Relaxed structures: Na8Cu4Ti4S15Cl

A second Cl atom was put on S sites at different distances from the first, in Cl-doped Na2CuTiS4. All runs used one cell of 32 atoms, in which the atoms and the lattice relaxed.

Na8Cu4Ti4S15Cl (P-6m2), relaxed in PBEsol:
{"group": "P-6m2", "cell": {"a": 8.032, "c": 11.698}, "sites": [["Cl", "1a", 0, 0, 0], ["Cu", "1d", "1/3", "2/3", 0.5], ["Cu", "3k", 0.3331, 0.1665, 0.5], ["Na", "2g", 0, 0, 0.3174], ["Na", "6n", 0.501, 0.002, 0.317], ["S", "1f", "2/3", "1/3", 0.5], ["S", "2h", "1/3", "2/3", 0.1944], ["S", "3j", 0.5003, 0.0005, 0], ["S", "3k", 0.1666, 0.3332, 0.5], ["S", "6n", 0.3333, 0.1666, 0.1933], ["Ti", "1c", "1/3", "2/3", 0], ["Ti", "3j", 0.3388, 0.1694, 0]]}

Na8Cu4Ti4S15Cl (P-6m2), relaxed in r2SCAN:
{"group": "P-6m2", "cell": {"a": 8.141, "c": 11.655}, "sites": [["Cl", "1a", 0, 0, 0], ["Cu", "1d", "1/3", "2/3", 0.5], ["Cu", "3k", 0.3335, 0.1667, 0.5], ["Na", "2g", 0, 0, 0.3195], ["Na", "6n", 0.5013, 0.0026, 0.3136], ["S", "1f", "2/3", "1/3", 0.5], ["S", "2h", "1/3", "2/3", 0.1958], ["S", "3j", 0.5006, 0.0013, 0], ["S", "3k", 0.1666, 0.3332, 0.5], ["S", "6n", 0.3281, 0.164, 0.1948], ["Ti", "1c", "1/3", "2/3", 0], ["Ti", "3j", 0.341, 0.1705, 0]]}

Na4Cu2Ti2S7Cl (Pmm2), middle pair, relaxed in PBEsol:
{"group": "Pmm2", "cell": {"a": 4.015, "b": 11.66, "c": 7.017}, "sites": [["Cl", "1a", 0, 0, 0.1696], ["Cu", "1b", 0, 0.5, 0.4981], ["Cu", "1d", 0.5, 0.5, 0.9985], ["Na", "2g", 0, 0.3171, 0.1649], ["Na", "2h", 0.5, 0.3163, 0.6689], ["S", "1b", 0, 0.5, 0.8307], ["S", "1c", 0.5, 0, 0.6707], ["S", "1d", 0.5, 0.5, 0.3305], ["S", "2g", 0, 0.1937, 0.4984], ["S", "2h", 0.5, 0.1929, 0.9993], ["Ti", "1a", 0, 0, 0.509], ["Ti", "1c", 0.5, 0, 0.9964]]}

Na4Cu2Ti2S7Cl (Pmm2), middle pair, relaxed in r2SCAN:
{"group": "Pmm2", "cell": {"a": 4.059, "b": 11.603, "c": 7.153}, "sites": [["Cl", "1c", 0.5, 0, 0.171], ["Cu", "1b", 0, 0.5, 0.9952], ["Cu", "1d", 0.5, 0.5, 0.4967], ["Na", "2g", 0, 0.3091, 0.6699], ["Na", "2h", 0.5, 0.3189, 0.165], ["S", "1a", 0, 0, 0.6754], ["S", "1b", 0, 0.5, 0.3275], ["S", "1d", 0.5, 0.5, 0.8276], ["S", "2g", 0, 0.1946, 0.0061], ["S", "2h", 0.5, 0.1946, 0.4896], ["Ti", "1a", 0, 0, 0.9966], ["Ti", "1c", 0.5, 0, 0.5154]]}

Na4Cu2Ti2S7Cl (P3m1), far pair, relaxed in PBEsol:
{"group": "P3m1", "cell": {"a": 8.021, "c": 11.481}, "sites": [["Cl", "1a", 0, 0, 0.0451], ["Cl", "1b", "1/3", "2/3", 0.1792], ["Cu", "1b", "1/3", "2/3", 0.5471], ["Cu", "3d", 0.3351, 0.1676, 0.4901], ["Na", "1a", 0, 0, 0.3001], ["Na", "1a", 0, 0, 0.6483], ["Na", "3d", 0.0332, 0.5166, 0.3225], ["Na", "3d", 0.5216, 0.0431, 0.7012], ["S", "1b", "1/3", "2/3", 0.7534], ["S", "1c", "2/3", "1/3", 0.5097], ["S", "3d", 0.0029, 0.5015, 0.9818], ["S", "3d", 0.1659, 0.3318, 0.4956], ["S", "3d", 0.2705, 0.1352, 0.8171], ["S", "3d", 0.3694, 0.1847, 0.2048], ["Ti", "1b", "1/3", "2/3", 0.9461], ["Ti", "3d", 0.341, 0.1705, 0.0107]]}

Na4Cu2Ti2S7Cl (P3m1), far pair, relaxed in r2SCAN:
{"group": "P3m1", "cell": {"a": 8.07, "c": 11.881}, "sites": [["Cl", "1a", 0, 0, 0.0237], ["Cl", "1b", "1/3", "2/3", 0.2208], ["Cu", "1b", "1/3", "2/3", 0.5373], ["Cu", "3d", 0.3298, 0.1649, 0.499], ["Na", "1a", 0, 0, 0.2959], ["Na", "1a", 0, 0, 0.6727], ["Na", "3d", 0.0103, 0.5052, 0.3212], ["Na", "3d", 0.5205, 0.0411, 0.6959], ["S", "1b", "1/3", "2/3", 0.7434], ["S", "1c", "2/3", "1/3", 0.507], ["S", "3d", 0.0218, 0.5109, 0.9947], ["S", "3d", 0.1637, 0.3275, 0.4998], ["S", "3d", 0.3052, 0.1526, 0.8149], ["S", "3d", 0.3572, 0.1786, 0.1937], ["Ti", "1b", "1/3", "2/3", 0.9278], ["Ti", "3d", 0.3427, 0.1713, 0.0046]]}

Na2CuTiS4 (P-6m2), relaxed in PBEsol:
{"group": "P-6m2", "cell": {"a": 8.0, "c": 11.742}, "sites": [["Cu", "1b", 0, 0, 0.5], ["Cu", "3k", 0, 0.5, 0.5], ["Na", "2i", "2/3", "1/3", 0.3175], ["Na", "6n", 0.1667, 0.3334, 0.3173], ["S", "1d", "1/3", "2/3", 0.5], ["S", "1e", "2/3", "1/3", 0], ["S", "2g", 0, 0, 0.1937], ["S", "3j", 0.1667, 0.3333, 0], ["S", "3k", 0.3333, 0.1667, 0.5], ["S", "6n", 0.5001, 0.0002, 0.1937], ["Ti", "1a", 0, 0, 0], ["Ti", "3j", 0, 0.5, 0]]}
